Relaxed structures: I41/amd Mo2N(001) on R-3m GaGeTe(0001)

5 cells of Mo2N(001) on 6 of GaGeTe(0001), with [100] along [1-210]; the film is strained by −1.0% and −4.7% in the plane and +6.2% along its normal. The learned potential PET-MAD placed the film on the substrate, for up to three pairs of terminations. DFT then relaxed up to 6 Å on each side of the interface, with the rest of the substrate held and the rest of the film rigid, and the same atoms of each slab alone.

The interface (24 Ga, 24 Ge, 60 Mo, 30 N and 24 Te atoms), relaxed in r2SCAN+rVV10:
162
Lattice="4.0539 0 0 0 21.0645 0 0 0 48" pbc="T T F"
Te 0.008 0.002 7.329
Te 2.035 3.513 7.329
Te 0.008 7.024 7.329
Te 2.035 10.535 7.329
Te 0.008 14.045 7.329
Te 2.035 17.556 7.329
Ga 2.033 1.173 8.585
Ga 0.006 4.684 8.585
Ga 2.033 8.194 8.585
Ga 0.006 11.705 8.585
Ga 2.033 15.216 8.585
Ga 0.006 18.727 8.585
Ge 2.028 1.17 11.009
Ge 0.001 4.681 11.009
Ge 2.028 8.192 11.009
Ge 0.001 11.702 11.009
Ge 2.028 15.213 11.009
Ge 0.001 18.724 11.009
Ge 0 2.341 11.821
Ge 2.027 5.851 11.821
Ge 0 9.362 11.821
Ge 2.027 12.873 11.821
Ge 0 16.384 11.821
Ge 2.027 19.894 11.821
Ga 0 2.341 14.245
Ga 2.027 5.851 14.245
Ga 0 9.362 14.245
Ga 2.027 12.873 14.245
Ga 0 16.384 14.245
Ga 2.027 19.894 14.245
Te 0 0 15.505
Te 2.027 3.511 15.505
Te 0 7.021 15.505
Te 2.027 10.532 15.505
Te 0 14.043 15.505
Te 2.027 17.554 15.505
Te 0 2.341 19.071
Te 2.027 5.851 19.071
Te 0 9.362 19.071
Te 2.027 12.873 19.071
Te 0 16.384 19.071
Te 2.027 19.894 19.071
Ga 0 0 20.331
Ga 2.027 3.511 20.331
Ga 0 7.021 20.331
Ga 2.027 10.532 20.331
Ga 0 14.043 20.331
Ga 2.027 17.554 20.331
Ge 0 0 22.755
Ge 2.027 3.511 22.755
Ge 0 7.021 22.755
Ge 2.027 10.532 22.755
Ge 0 14.043 22.755
Ge 2.027 17.554 22.755
Ge 0 4.687 23.529
Ge 2.027 15.224 23.541
Ge 0.001 18.718 23.521
Ge 2.027 1.187 23.558
Ge 2.027 8.182 23.592
Ge 0 11.692 23.602
Ga 0.02 18.768 25.943
Ga 2.029 1.194 26.006
Ga 4.053 4.758 25.952
Ga 2.025 15.223 25.971
Ga 2.017 8.493 26.129
Ga 0 11.56 26.127
Te 2.05 19.91 27.241
Te 4.053 2.419 27.259
Te 2.026 5.85 27.27
Te 2.026 12.98 27.309
Te 4.053 16.403 27.265
Te 4.043 9.378 27.973
N 2.013 3.008 29.927
N 2.012 15.656 29.93
N 2.012 7.228 30.01
N 2.012 11.45 30.016
Mo 4.04 2.927 30.11
Mo 2.014 5.137 30.136
Mo 2.014 13.535 30.143
Mo 4.039 15.748 30.11
N 2.005 19.865 30.094
Mo 2.013 0.891 30.221
Mo 4.04 7.258 30.202
Mo 2.013 9.329 30.19
Mo 4.039 11.354 30.199
Mo 2.012 17.775 30.214
Mo 4.033 19.874 30.233
Mo 4.038 0.921 31.917
Mo 4.04 5.106 31.879
Mo 4.039 13.552 31.873
Mo 4.038 17.746 31.915
Mo 2.013 3.025 32.046
Mo 4.04 9.335 31.953
Mo 2.013 15.65 32.048
Mo 2.013 7.217 32.102
Mo 2.013 11.438 32.099
Mo 2.012 19.865 32.166
N 4.04 3.028 32.258
N 4.04 7.211 32.264
N 4.04 11.453 32.277
N 4.04 15.634 32.254
N 4.039 19.864 32.286
N 4.04 0.915 34.086
N 4.04 5.119 34.071
N 4.04 9.335 34.084
N 4.04 13.549 34.065
N 4.04 17.752 34.087
Mo 2.013 0.911 34.267
Mo 2.013 5.115 34.258
Mo 2.013 9.331 34.258
Mo 2.013 13.55 34.26
Mo 2.013 17.747 34.264
Mo 4.041 3.018 34.39
Mo 4.041 7.224 34.403
Mo 4.041 11.445 34.404
Mo 4.041 15.648 34.387
Mo 4.04 19.865 34.414
Mo 2.017 3.011 36.142
Mo 2.017 7.224 36.142
Mo 2.017 11.437 36.142
Mo 2.017 15.65 36.142
Mo 2.017 19.863 36.142
Mo 4.039 0.908 36.21
Mo 4.039 5.121 36.21
Mo 4.039 9.334 36.21
Mo 4.039 13.547 36.21
Mo 4.039 17.76 36.21
N 2.01 0.905 36.419
N 2.01 5.118 36.419
N 2.01 9.331 36.419
N 2.01 13.544 36.419
N 2.01 17.757 36.419
N 2.008 3.01 38.272
N 2.008 7.223 38.272
N 2.008 11.435 38.272
N 2.008 15.648 38.272
N 2.008 19.861 38.272
Mo 4.037 3.008 38.427
Mo 4.037 7.221 38.427
Mo 4.037 11.433 38.427
Mo 4.037 15.646 38.427
Mo 4.037 19.859 38.427
Mo 2.014 0.902 38.554
Mo 2.014 5.115 38.554
Mo 2.014 9.328 38.554
Mo 2.014 13.541 38.554
Mo 2.014 17.753 38.554
Mo 0.002 0.904 40.334
Mo 2.013 3.006 40.299
Mo 0.002 5.117 40.334
Mo 2.013 7.219 40.299
Mo 0.002 9.33 40.334
Mo 2.013 11.432 40.299
Mo 0.002 13.543 40.334
Mo 2.013 15.645 40.299
Mo 0.002 17.755 40.334
Mo 2.013 19.858 40.299
N 4.039 3.007 40.661
N 4.039 7.22 40.661
N 4.039 11.433 40.661
N 4.039 15.646 40.661
N 4.039 19.859 40.661

The strained slab of I41/amd Mo2N(001) alone (60 Mo and 30 N atoms), relaxed in r2SCAN+rVV10:
90
Lattice="4.0539 0 0 0 21.0645 0 0 0 24" pbc="T T F"
N 2.013 2.997 6.588
N 2.013 7.21 6.588
N 2.013 11.422 6.588
N 2.013 15.635 6.588
N 2.013 19.848 6.588
Mo 4.04 2.996 6.925
Mo 4.04 7.209 6.925
Mo 4.04 11.422 6.925
Mo 4.04 15.636 6.925
Mo 4.04 19.848 6.925
Mo 2.013 0.891 6.964
Mo 2.013 5.104 6.963
Mo 2.012 9.317 6.963
Mo 2.013 13.53 6.963
Mo 2.013 17.743 6.963
Mo 4.04 0.892 8.643
Mo 4.04 5.105 8.643
Mo 4.04 9.318 8.643
Mo 4.04 13.531 8.643
Mo 4.04 17.743 8.643
Mo 2.012 2.997 8.807
Mo 2.012 7.21 8.806
Mo 2.012 11.424 8.806
Mo 2.012 15.636 8.806
Mo 2.012 19.848 8.806
N 4.039 2.997 8.984
N 4.039 7.21 8.984
N 4.039 11.423 8.984
N 4.039 15.636 8.984
N 4.039 19.849 8.984
N 4.039 0.894 10.829
N 4.039 5.107 10.829
N 4.039 9.319 10.829
N 4.039 13.532 10.829
N 4.039 17.745 10.829
Mo 2.012 0.893 11.005
Mo 2.012 5.106 11.005
Mo 2.012 9.318 11.005
Mo 2.012 13.531 11.005
Mo 2.012 17.745 11.005
Mo 4.039 2.999 11.145
Mo 4.039 7.212 11.145
Mo 4.039 11.425 11.145
Mo 4.039 15.638 11.145
Mo 4.039 19.851 11.145
Mo 2.015 2.998 12.887
Mo 2.015 7.211 12.887
Mo 2.015 11.424 12.887
Mo 2.015 15.637 12.887
Mo 2.015 19.85 12.887
Mo 4.037 0.895 12.955
Mo 4.037 5.108 12.955
Mo 4.037 9.321 12.955
Mo 4.037 13.534 12.955
Mo 4.037 17.747 12.955
N 2.008 0.892 13.164
N 2.008 5.105 13.164
N 2.008 9.318 13.164
N 2.008 13.53 13.164
N 2.008 17.743 13.164
N 2.007 2.996 15.016
N 2.007 7.209 15.016
N 2.007 11.422 15.016
N 2.007 15.635 15.016
N 2.007 19.848 15.016
Mo 4.035 2.994 15.172
Mo 4.035 7.207 15.172
Mo 4.035 11.42 15.172
Mo 4.035 15.633 15.172
Mo 4.035 19.846 15.172
Mo 2.013 0.889 15.299
Mo 2.013 5.101 15.299
Mo 2.013 9.314 15.299
Mo 2.013 13.527 15.299
Mo 2.013 17.74 15.299
Mo 2.011 2.993 17.044
Mo 2.011 7.206 17.044
Mo 2.011 11.418 17.044
Mo 2.011 15.631 17.044
Mo 2.011 19.844 17.044
Mo 0 0.891 17.079
Mo 0 5.104 17.079
Mo 0 9.316 17.079
Mo 0 13.529 17.079
Mo 0 17.742 17.079
N 4.037 2.994 17.406
N 4.037 7.207 17.406
N 4.037 11.42 17.406
N 4.037 15.633 17.406
N 4.037 19.846 17.406
